Relaxed structures: C2/m Lu2Si2O7(110) on Immm RbO(011)

3 cells of Lu2Si2O7(110) on 4 of RbO(011), with [1-1-2] along [3-11]; the film is strained by +0.7% and −1.7% in the plane and +0.3% along its normal. The learned potential PET-MAD placed the film on the substrate, for up to three pairs of terminations. DFT then relaxed up to 6 Å on each side of the interface, with the rest of the substrate held and the rest of the film rigid, and the same atoms of each slab alone.

The interface (24 Lu, 116 O, 32 Rb and 24 Si atoms), relaxed in r2SCAN+rVV10:
196
Lattice="-6.21 4.6033 0 -4.14 -9.2067 0 0 0 51.84" pbc="T T F"
Rb -4.153 -7.579 6.617
Rb -6.223 -2.975 6.617
Rb -2.083 -2.975 6.617
Rb -4.153 1.628 6.617
O -8.296 -4.752 7.173
O -4.156 -4.752 7.173
O -6.226 -0.148 7.173
O -2.086 -0.148 7.173
O -8.297 -3.763 8.321
O -4.157 -3.763 8.321
O -6.228 0.84 8.321
O -2.087 0.84 8.321
Rb -6.222 -5.559 8.862
Rb -8.292 -0.956 8.862
Rb -4.152 -0.956 8.862
Rb -6.222 3.648 8.862
Rb -8.28 -3.698 11.184
Rb -4.14 -3.698 11.184
Rb -6.21 0.906 11.184
Rb -2.07 0.906 11.184
O -6.21 -5.503 11.72
O -8.28 -0.9 11.72
O -4.14 -0.9 11.72
O -6.21 3.704 11.72
O -4.14 -9.127 12.877
O -6.21 -4.523 12.877
O -2.07 -4.524 12.877
O -4.14 0.08 12.877
Rb -4.14 -6.329 13.413
Rb -6.21 -1.726 13.413
Rb -2.07 -1.725 13.413
Rb -4.14 2.878 13.413
Rb -4.14 -9.058 15.725
Rb -6.21 -4.454 15.725
Rb -2.07 -4.454 15.725
Rb -4.14 0.149 15.725
O -4.14 -6.26 16.261
O -6.21 -1.656 16.261
O -2.07 -1.656 16.261
O -4.14 2.947 16.261
O -8.28 -5.28 17.417
O -4.14 -5.28 17.417
O -6.21 -0.677 17.417
O -2.07 -0.677 17.417
Rb -8.287 -2.461 17.896
Rb -6.203 2.124 17.944
Rb -6.226 -7.09 17.973
Rb -4.106 -2.484 17.964
Rb -8.208 -5.221 20.315
Rb -6.084 -0.566 20.317
Rb -1.988 -0.589 20.263
Rb -4.177 -5.178 20.414
O -6.068 2.155 20.71
O -6.181 -7.015 20.789
O -4.089 -2.409 20.778
O -6.106 3.2 21.788
O -6.215 -6.014 21.914
O -4.035 -1.371 21.863
O -8.263 -1.541 21.968
Rb -1.904 -3.227 22.453
Rb -4.118 1.342 22.644
Rb -6.029 -3.124 22.72
Rb -4.327 -7.916 22.78
O -8.404 -1.436 23.425
O -6.943 -4.163 25.073
O -2.112 0.352 25.09
O -1.795 -3.63 25.186
O -5.584 2.267 25.181
O -4.884 -2.398 25.33
O -4.304 -6.95 25.396
Lu -8.774 -1.111 25.415
Lu -8.119 -5.717 25.749
Lu -3.046 -1.444 25.72
Si -6.129 -3.145 26.041
Si -6.743 1.553 26.049
Si -5.486 -7.798 26.073
O -7.277 -2.114 26.622
O -6.667 -6.83 26.719
O -1.381 -1.985 26.957
O -6.056 0.472 27.066
O -5.564 -3.996 27.334
O -4.874 -8.568 27.387
O -3.051 -5.075 27.54
O -8.624 -5.101 27.642
O -3.669 -0.603 27.572
Si -4.962 0.145 28.249
Si -4.312 -4.405 28.322
Si -9.878 -4.37 28.399
Lu -7.712 -1.663 28.738
Lu -6.987 -6.304 28.828
Lu -2.137 -1.681 28.891
O -4.538 1.505 29.045
O -3.819 -3.082 29.127
O -9.328 -3.046 29.135
O -5.068 -5.45 29.324
O -5.768 -0.845 29.261
O -6.468 3.851 29.462
O -6.089 -7.64 30.362
O -8.05 -5.324 30.409
O -2.53 -5.324 30.409
O -6.779 -3.037 30.362
O -3.22 -0.721 30.409
O -7.469 1.567 30.362
Lu -4.165 -6.74 30.813
Lu -4.854 -2.136 30.813
Lu -5.544 2.467 30.813
Si -7.62 -4.058 31.299
Si -2.1 -4.057 31.299
Si -2.79 0.546 31.299
O -8.871 -3.306 32.022
O -3.351 -3.306 32.022
O -4.041 1.297 32.022
O -6.624 -4.652 32.438
O -7.314 -0.048 32.438
O -1.794 -0.048 32.438
O -4.379 -6.005 32.855
O -5.069 -1.402 32.855
O -5.759 3.202 32.855
Si -5.632 -5.253 33.577
Si -6.322 -0.65 33.577
Si -0.802 -0.65 33.577
Lu -9.087 -2.573 34.064
Lu -3.567 -2.573 34.064
Lu -4.257 2.03 34.064
O -4.508 -8.594 34.471
O -6.472 -6.277 34.512
O -5.198 -3.991 34.471
O -7.162 -1.673 34.512
O -1.642 -1.673 34.512
O -5.888 0.613 34.471
O -8.192 -3.92 35.62
O -2.672 -3.92 35.62
O -3.362 0.683 35.62
O -3.943 -6.207 35.667
O -4.633 -1.604 35.667
O -5.323 2.999 35.667
Lu -5.578 -7.623 36.072
Lu -6.268 -3.02 36.072
Lu -6.958 1.584 36.072
Si -9.033 -4.941 36.557
Si -3.513 -4.941 36.557
Si -4.203 -0.337 36.557
O -4.074 -8.793 37.28
O -4.764 -4.189 37.28
O -5.454 0.414 37.28
O -8.037 -5.535 37.697
O -2.517 -5.535 37.697
O -3.207 -0.932 37.697
O -5.793 -6.888 38.113
O -6.483 -2.285 38.113
O -7.173 2.319 38.113
Si -7.045 -6.137 38.836
Si -7.735 -1.533 38.836
Si -2.215 -1.533 38.836
Lu -4.29 -8.06 39.322
Lu -4.98 -3.456 39.322
Lu -5.67 1.147 39.322
O -6.612 -4.874 39.73
O -7.302 -0.271 39.73
O -1.782 -0.271 39.73
O -8.575 -2.557 39.77
O -3.055 -2.557 39.77
O -3.745 2.047 39.77
O -9.582 -4.802 40.822
O -4.062 -4.802 40.822
O -4.752 -0.198 40.822
O -5.294 -7.133 41.057
O -5.984 -2.53 41.057
O -6.674 2.073 41.057
Lu -7.685 -3.897 41.36
Lu -2.165 -3.897 41.36
Lu -2.855 0.706 41.36
Si -4.82 -5.806 41.85
Si -5.51 -1.203 41.85
Si -6.2 3.4 41.85
O -6.125 -5.109 42.542
O -6.815 -0.506 42.542
O -1.295 -0.506 42.542
O -3.694 -6.158 42.97
O -4.384 -1.555 42.97
O -5.074 3.049 42.97
O -8.12 -3.407 43.435
O -2.6 -3.407 43.435
O -3.29 1.197 43.435
Si -9.243 -2.447 44.208
Si -3.723 -2.447 44.208
Si -4.413 2.156 44.208
Lu -6.596 -4.437 44.475
Lu -7.286 0.166 44.475
Lu -1.766 0.166 44.475
O -4.198 -7.922 44.882
O -4.888 -3.319 44.882
O -5.578 1.285 44.882
O -7.649 -6.102 45.148
O -8.339 -1.498 45.148
O -2.819 -1.498 45.148

The strained slab of C2/m Lu2Si2O7(110) alone (24 Lu, 84 O and 24 Si atoms), relaxed in r2SCAN+rVV10:
132
Lattice="-6.21 4.6033 0 -4.14 -9.2067 0 0 0 33.6" pbc="T T F"
O -7.008 -4.106 6.782
O -7.698 0.498 6.782
O -2.178 0.497 6.782
O -4.243 -6.898 7.046
O -4.933 -2.295 7.046
O -5.623 2.308 7.045
Lu -8.051 -5.782 7.43
Lu -8.741 -1.179 7.43
Lu -3.221 -1.179 7.43
Si -5.415 -7.761 7.725
Si -6.105 -3.157 7.725
Si -6.795 1.446 7.725
O -6.533 -6.787 8.482
O -7.223 -2.184 8.482
O -1.703 -2.184 8.482
O -4.753 -8.656 8.951
O -5.444 -4.053 8.951
O -6.134 0.551 8.951
O -8.522 -5.115 9.351
O -3.002 -5.115 9.351
O -3.692 -0.512 9.351
Si -9.82 -4.409 10.055
Si -4.3 -4.409 10.055
Si -4.99 0.195 10.055
Lu -6.966 -6.309 10.55
Lu -7.656 -1.705 10.55
Lu -2.136 -1.706 10.55
O -9.339 -3.076 10.844
O -3.819 -3.076 10.844
O -4.509 1.527 10.844
O -5.062 -5.427 11.072
O -5.752 -0.823 11.072
O -6.442 3.78 11.072
O -6.069 -7.649 12.094
O -8.03 -5.333 12.141
O -2.51 -5.333 12.141
O -6.759 -3.046 12.094
O -3.2 -0.73 12.141
O -7.449 1.558 12.094
Lu -4.144 -6.749 12.546
Lu -4.835 -2.145 12.546
Lu -5.524 2.458 12.546
Si -7.6 -4.066 13.031
Si -2.08 -4.066 13.031
Si -2.77 0.537 13.031
O -8.851 -3.315 13.754
O -3.331 -3.315 13.754
O -4.021 1.288 13.754
O -6.604 -4.661 14.171
O -7.294 -0.057 14.171
O -1.774 -0.057 14.171
O -4.359 -6.014 14.588
O -5.049 -1.41 14.588
O -5.739 3.193 14.588
Si -5.612 -5.262 15.31
Si -6.302 -0.659 15.31
Si -0.782 -0.659 15.31
Lu -9.067 -2.582 15.796
Lu -3.547 -2.582 15.796
Lu -4.237 2.021 15.796
O -4.488 -8.603 16.204
O -6.452 -6.286 16.245
O -5.178 -4 16.204
O -7.142 -1.682 16.245
O -1.622 -1.682 16.245
O -5.868 0.604 16.204
O -3.923 -6.216 17.399
O -8.172 -3.929 17.353
O -2.652 -3.929 17.353
O -4.613 -1.613 17.399
O -3.342 0.675 17.353
O -5.303 2.991 17.399
Lu -5.558 -7.632 17.804
Lu -6.248 -3.028 17.804
Lu -6.938 1.575 17.804
Si -9.013 -4.949 18.289
Si -3.493 -4.949 18.289
Si -4.183 -0.346 18.289
O -4.054 -8.802 19.012
O -4.744 -4.198 19.012
O -5.434 0.405 19.012
O -8.017 -5.544 19.429
O -2.497 -5.544 19.429
O -3.187 -0.941 19.429
O -5.773 -6.897 19.846
O -6.463 -2.294 19.846
O -7.153 2.31 19.846
Si -7.025 -6.145 20.568
Si -7.715 -1.542 20.568
Si -2.195 -1.542 20.568
Lu -4.27 -8.069 21.055
Lu -4.96 -3.465 21.055
Lu -5.65 1.138 21.055
O -6.591 -4.883 21.462
O -8.555 -2.565 21.503
O -3.035 -2.565 21.503
O -7.282 -0.279 21.462
O -1.762 -0.279 21.462
O -3.725 2.038 21.503
O -9.562 -4.81 22.554
O -4.042 -4.81 22.554
O -4.732 -0.207 22.554
O -5.274 -7.142 22.789
O -5.964 -2.539 22.789
O -6.654 2.064 22.789
Lu -7.665 -3.906 23.092
Lu -2.145 -3.906 23.092
Lu -2.835 0.697 23.092
Si -4.8 -5.815 23.583
Si -5.49 -1.212 23.583
Si -6.18 3.392 23.583
O -6.105 -5.118 24.275
O -6.795 -0.514 24.275
O -1.275 -0.514 24.275
O -3.674 -6.167 24.703
O -4.364 -1.563 24.703
O -5.054 3.04 24.703
O -8.1 -3.415 25.168
O -2.58 -3.415 25.168
O -3.27 1.188 25.168
Si -9.223 -2.456 25.94
Si -3.703 -2.456 25.94
Si -4.393 2.147 25.94
Lu -6.576 -4.446 26.208
Lu -7.266 0.158 26.208
Lu -1.746 0.158 26.208
O -4.178 -7.931 26.615
O -4.868 -3.328 26.615
O -5.558 1.276 26.615
O -7.629 -6.11 26.88
O -8.319 -1.507 26.88
O -2.799 -1.507 26.88
